Relaxed structures: Pm-3m ScAl3(100) on Pm-3m AuZn(110)

5 cells of ScAl3(100) on 6 of AuZn(110), with [02-1] along [1-10]; the film is strained by +3.3% and −2.6% in the plane and +0.0% along its normal. The learned potential PET-MAD placed the film on the substrate, for up to three pairs of terminations. DFT then relaxed up to 6 Å on each side of the interface, with the rest of the substrate held and the rest of the film rigid, and the same atoms of each slab alone.

The interface (45 Al, 36 Au, 15 Sc and 36 Zn atoms), relaxed in r2SCAN+rVV10:
132
Lattice="0 8.8809 0 -9.4196 0 0 0 0 38.4" pbc="T T F"
Zn -7.852 4.438 7.408
Zn -4.712 4.438 7.408
Zn -1.573 4.438 7.408
Zn -7.852 8.879 7.408
Zn -4.712 8.879 7.408
Zn -1.573 8.879 7.408
Au -6.284 2.216 7.497
Au -3.144 2.216 7.497
Au -0.004 2.216 7.497
Au -6.284 6.657 7.497
Au -3.144 6.657 7.497
Au -0.004 6.657 7.497
Zn -7.852 2.22 9.679
Zn -4.712 2.22 9.679
Zn -1.573 2.22 9.679
Au -6.28 4.438 9.714
Au -3.14 4.438 9.714
Au 0 4.438 9.714
Zn -7.852 6.661 9.679
Zn -4.712 6.661 9.679
Zn -1.573 6.661 9.679
Au -6.28 8.879 9.714
Au -3.14 8.879 9.714
Au 0 8.879 9.714
Zn -7.85 0 11.898
Zn -4.71 0 11.898
Zn -1.57 0 11.898
Au -6.28 2.22 11.898
Au -3.14 2.22 11.898
Au 0 2.22 11.898
Zn -7.85 4.44 11.898
Zn -4.71 4.44 11.898
Zn -1.57 4.44 11.898
Au -6.28 6.661 11.898
Au -3.14 6.661 11.898
Au 0 6.661 11.898
Zn -4.667 2.204 14.04
Zn -7.897 6.651 14.038
Au -9.406 0.03 14.096
Zn -1.59 2.186 14.122
Au -6.276 4.438 14.099
Au -0.026 4.387 14.068
Au -3.113 4.464 14.064
Zn -1.549 6.669 14.121
Au -3.149 8.833 14.099
Zn -7.838 2.21 14.154
Zn -4.706 6.652 14.155
Au -6.278 8.868 14.152
Au -6.457 6.611 16.245
Au -3.181 2.172 16.308
Au -6.093 2.294 16.256
Zn -7.97 4.358 16.28
Zn -1.57 4.449 16.287
Zn -4.575 4.548 16.283
Au -9.375 6.723 16.306
Zn -1.562 0.014 16.409
Zn -7.736 0.086 16.444
Au -0.076 2.169 16.383
Au -3.048 6.739 16.39
Zn -4.817 8.818 16.447
Au -6.274 4.466 18.342
Zn -4.877 6.681 18.348
Zn -7.678 2.252 18.354
Zn -1.794 2.147 18.543
Zn -1.328 6.788 18.548
Zn -4.679 2.362 18.601
Au -0.096 4.265 18.581
Au -3.029 4.671 18.584
Zn -7.863 6.578 18.593
Au -9.26 0.168 18.659
Au -3.281 8.761 18.664
Au -6.265 0.028 19.393
Al -1.556 0.029 20.675
Al -4.273 0.953 20.846
Al -0.49 2.713 20.757
Al -3.473 3.534 20.82
Al -9.049 5.403 20.816
Al -2.609 6.223 20.764
Al -8.254 7.988 20.843
Al -7.2 1.872 20.91
Al -6.259 4.473 20.869
Al -5.315 7.074 20.913
Al -9.079 0.904 22.832
Al -5.3 2.703 22.831
Al -1.55 4.471 22.798
Al -7.221 6.239 22.83
Al -3.442 8.039 22.832
Sc -6.262 0.031 22.912
Sc -2.439 1.798 22.9
Sc -8.159 3.565 22.923
Sc -4.361 5.376 22.924
Sc -0.661 7.144 22.9
Al -1.55 0.031 24.917
Al -4.373 0.922 24.916
Al -7.199 1.801 24.923
Al -0.605 2.691 24.92
Al -3.418 3.582 24.913
Al -6.26 4.471 24.913
Al -9.101 5.361 24.912
Al -2.495 6.252 24.921
Al -5.322 7.141 24.923
Al -8.147 8.021 24.917
Sc -6.26 0.031 26.957
Al -9.086 0.919 26.962
Sc -2.492 1.808 26.957
Al -5.318 2.695 26.962
Sc -8.144 3.584 26.957
Al -1.55 4.471 26.962
Sc -4.376 5.36 26.957
Al -7.202 6.247 26.962
Sc -0.608 7.136 26.957
Al -3.434 8.024 26.962
Al -1.549 0.035 29.025
Al -4.377 0.926 29.026
Al -7.201 1.811 29.025
Al -0.61 2.702 29.026
Al -3.433 3.587 29.025
Al -6.261 4.478 29.026
Al -9.085 5.363 29.025
Al -2.494 6.254 29.026
Al -5.317 7.139 29.025
Al -8.145 8.03 29.026
Sc -6.262 0.035 31.034
Sc -2.494 1.811 31.034
Sc -8.146 3.587 31.034
Sc -4.378 5.363 31.034
Sc -0.61 7.139 31.034
Al -9.085 0.924 31.052
Al -5.318 2.701 31.052
Al -1.55 4.477 31.052
Al -7.202 6.253 31.052
Al -3.434 8.029 31.052

The strained slab of Pm-3m ScAl3(100) alone (45 Al and 15 Sc atoms), relaxed in r2SCAN+rVV10:
60
Lattice="0 8.8809 0 -9.4196 0 0 0 0 24" pbc="T T F"
Al -1.544 0.034 6.869
Al -4.372 0.924 6.88
Al -7.196 1.811 6.869
Al -0.605 2.7 6.88
Al -3.428 3.587 6.869
Al -6.256 4.476 6.88
Al -9.08 5.363 6.869
Al -2.489 6.252 6.88
Al -5.312 7.139 6.869
Al -8.14 8.029 6.88
Al -9.083 0.921 8.912
Al -5.315 2.697 8.912
Al -1.547 4.473 8.912
Al -7.199 6.25 8.912
Al -3.431 8.026 8.912
Sc -6.257 0.033 8.977
Sc -2.489 1.81 8.977
Sc -8.141 3.586 8.977
Sc -4.373 5.362 8.977
Sc -0.605 7.138 8.977
Al -1.546 0.032 11
Al -4.372 0.923 10.999
Al -7.198 1.808 11
Al -0.605 2.699 10.999
Al -3.43 3.584 11
Al -6.256 4.475 10.999
Al -9.082 5.36 11
Al -2.489 6.251 10.999
Al -5.314 7.136 11
Al -8.14 8.027 10.999
Sc -6.254 0.034 13.035
Al -9.08 0.922 13.04
Sc -2.486 1.81 13.035
Al -5.312 2.698 13.04
Sc -8.138 3.586 13.035
Al -1.544 4.474 13.04
Sc -4.37 5.362 13.035
Al -7.196 6.25 13.04
Sc -0.602 7.139 13.035
Al -3.428 8.026 13.04
Al -1.543 0.037 15.104
Al -4.371 0.928 15.104
Al -7.195 1.813 15.104
Al -0.604 2.705 15.104
Al -3.427 3.59 15.104
Al -6.255 4.481 15.104
Al -9.079 5.366 15.104
Al -2.487 6.257 15.104
Al -5.311 7.142 15.104
Al -8.139 8.033 15.104
Sc -6.256 0.037 17.113
Al -9.079 0.927 17.131
Sc -2.488 1.813 17.113
Al -5.312 2.703 17.131
Sc -8.14 3.59 17.113
Al -1.544 4.479 17.131
Sc -4.372 5.366 17.113
Al -7.196 6.256 17.131
Sc -0.604 7.142 17.113
Al -3.428 8.032 17.131

The interface (45 Al, 36 Au, 15 Sc and 36 Zn atoms), relaxed in r2SCAN+rVV10:
132
Lattice="0 8.8809 0 -9.4196 0 0 0 0 38.4" pbc="T T F"
Zn -7.852 4.438 7.39
Zn -4.712 4.438 7.39
Zn -1.573 4.438 7.39
Zn -7.852 8.879 7.39
Zn -4.712 8.879 7.39
Zn -1.573 8.879 7.39
Au -6.284 2.216 7.479
Au -3.144 2.216 7.479
Au -0.004 2.216 7.479
Au -6.284 6.657 7.479
Au -3.144 6.657 7.479
Au -0.004 6.657 7.479
Zn -7.852 2.22 9.661
Zn -4.712 2.22 9.661
Zn -1.573 2.22 9.661
Au -6.28 4.438 9.696
Au -3.14 4.438 9.696
Au 0 4.438 9.696
Zn -7.852 6.661 9.661
Zn -4.712 6.661 9.661
Zn -1.573 6.661 9.661
Au -6.28 8.879 9.696
Au -3.14 8.879 9.696
Au 0 8.879 9.696
Zn -7.85 0 11.88
Zn -4.71 0 11.88
Zn -1.57 0 11.88
Au -6.28 2.22 11.88
Au -3.14 2.22 11.88
Au 0 2.22 11.88
Zn -7.85 4.44 11.88
Zn -4.71 4.44 11.88
Zn -1.57 4.44 11.88
Au -6.28 6.661 11.88
Au -3.14 6.661 11.88
Au 0 6.661 11.88
Zn -7.719 6.569 13.913
Zn -4.807 6.645 14.002
Au -9.419 8.86 14.032
Au -6.331 0.076 14.107
Zn -4.656 2.182 14.13
Au -6.24 4.295 14.149
Au -3.166 4.427 14.053
Au -0.023 4.359 14.073
Zn -1.625 6.634 14.098
Au -3.17 8.864 14.131
Zn -1.588 2.179 14.192
Zn -7.944 2.198 14.253
Au -9.164 6.601 15.941
Au -3.396 6.64 16.163
Zn -1.716 4.441 16.293
Au -6.335 6.683 16.255
Zn -1.52 8.826 16.261
Zn -7.919 0.08 16.382
Au -6.208 2.207 16.379
Zn -7.883 4.317 16.372
Zn -4.772 8.854 16.377
Au -3.169 2.155 16.457
Zn -4.788 4.431 16.535
Au -0.173 2.26 16.606
Zn -1.396 6.63 17.817
Zn -8.227 6.53 18.433
Zn -7.727 1.667 18.493
Au -2.919 8.494 18.594
Zn -1.741 2.052 18.739
Zn -4.44 2.882 18.697
Au -0.525 4.401 18.72
Zn -5.727 6.601 18.741
Au -0.092 8.773 18.726
Au -3.451 5.346 18.788
Au -5.483 0.427 18.873
Au -6.996 4.112 18.872
Al -2.394 3.834 20.711
Sc -1.401 6.538 20.696
Sc -7.285 8.282 20.736
Al -6.21 2.09 20.789
Sc -9.019 2.868 20.839
Al -4.297 7.408 20.779
Sc -3.414 1.212 20.884
Sc -5.196 4.721 20.921
Al -8.042 5.544 20.904
Al -0.625 0.312 21.125
Al -5.285 0.271 22.832
Al -0.561 4.718 22.825
Al -3.324 5.62 22.829
Al -6.211 6.518 22.835
Al -8.069 1.164 22.877
Al -1.525 2.106 22.892
Al -4.318 2.944 22.883
Al -7.145 3.824 22.875
Al -9.028 7.357 22.867
Al -2.468 8.248 22.859
Al -0.556 0.28 24.885
Sc -3.386 1.17 24.908
Al -6.201 2.054 24.922
Sc -9.029 2.948 24.915
Al -2.439 3.838 24.925
Sc -5.261 4.725 24.897
Al -8.088 5.604 24.899
Sc -1.494 6.49 24.909
Al -4.32 7.384 24.902
Sc -7.144 8.267 24.914
Al -5.262 0.281 26.957
Al -8.089 1.166 26.956
Al -1.494 2.057 26.957
Al -4.321 2.942 26.956
Al -7.146 3.833 26.957
Al -0.553 4.718 26.956
Al -3.378 5.609 26.957
Al -6.205 6.495 26.956
Al -9.03 7.386 26.957
Al -2.437 8.271 26.956
Al -0.554 0.279 29.042
Sc -3.381 1.167 28.98
Al -6.206 2.056 29.042
Sc -9.032 2.943 28.98
Al -2.438 3.832 29.042
Sc -5.264 4.72 28.98
Al -8.09 5.608 29.042
Sc -1.497 6.496 28.98
Al -4.322 7.384 29.042
Sc -7.148 8.272 28.98
Al -5.264 0.282 31.074
Al -8.087 1.169 31.085
Al -1.497 2.058 31.074
Al -4.319 2.945 31.085
Al -7.148 3.834 31.074
Al -0.551 4.721 31.085
Al -3.381 5.611 31.074
Al -6.203 6.497 31.085
Al -9.032 7.387 31.074
Al -2.435 8.273 31.085

The strained slab of Pm-3m ScAl3(100) alone (45 Al and 15 Sc atoms), relaxed in r2SCAN+rVV10:
60
Lattice="0 8.8809 0 -9.4196 0 0 0 0 24" pbc="T T F"
Sc -3.377 1.161 6.839
Sc -9.029 2.938 6.839
Sc -5.261 4.714 6.839
Sc -1.493 6.49 6.839
Sc -7.145 8.266 6.839
Al -0.552 0.274 6.935
Al -6.203 2.05 6.936
Al -2.436 3.826 6.935
Al -8.087 5.602 6.935
Al -4.319 7.378 6.935
Al -5.261 0.273 8.879
Al -8.087 1.161 8.888
Al -1.493 2.049 8.879
Al -4.319 2.937 8.888
Al -7.145 3.825 8.879
Al -0.551 4.713 8.888
Al -3.377 5.602 8.879
Al -6.203 6.489 8.888
Al -9.029 7.378 8.879
Al -2.435 8.265 8.888
Sc -3.377 1.16 10.948
Sc -9.029 2.936 10.948
Sc -5.261 4.713 10.948
Sc -1.493 6.489 10.948
Sc -7.145 8.265 10.948
Al -0.551 0.272 10.961
Al -6.203 2.049 10.961
Al -2.435 3.825 10.961
Al -8.087 5.601 10.961
Al -4.319 7.377 10.961
Al -5.26 0.273 13.003
Al -8.087 1.158 13.001
Al -1.492 2.049 13.003
Al -4.319 2.934 13.001
Al -7.144 3.825 13.003
Al -0.552 4.711 13.001
Al -3.376 5.602 13.003
Al -6.204 6.487 13.001
Al -9.028 7.378 13.003
Al -2.436 8.263 13.001
Sc -3.379 1.159 15.025
Sc -9.03 2.936 15.025
Sc -5.263 4.712 15.025
Sc -1.495 6.488 15.025
Sc -7.147 8.264 15.025
Al -0.552 0.272 15.087
Al -6.204 2.048 15.087
Al -2.436 3.824 15.087
Al -8.088 5.6 15.087
Al -4.32 7.376 15.087
Al -5.263 0.274 17.12
Al -8.085 1.161 17.131
Al -1.495 2.05 17.12
Al -4.317 2.937 17.131
Al -7.147 3.827 17.12
Al -0.549 4.713 17.131
Al -3.379 5.603 17.12
Al -6.201 6.489 17.131
Al -9.03 7.379 17.12
Al -2.433 8.265 17.131
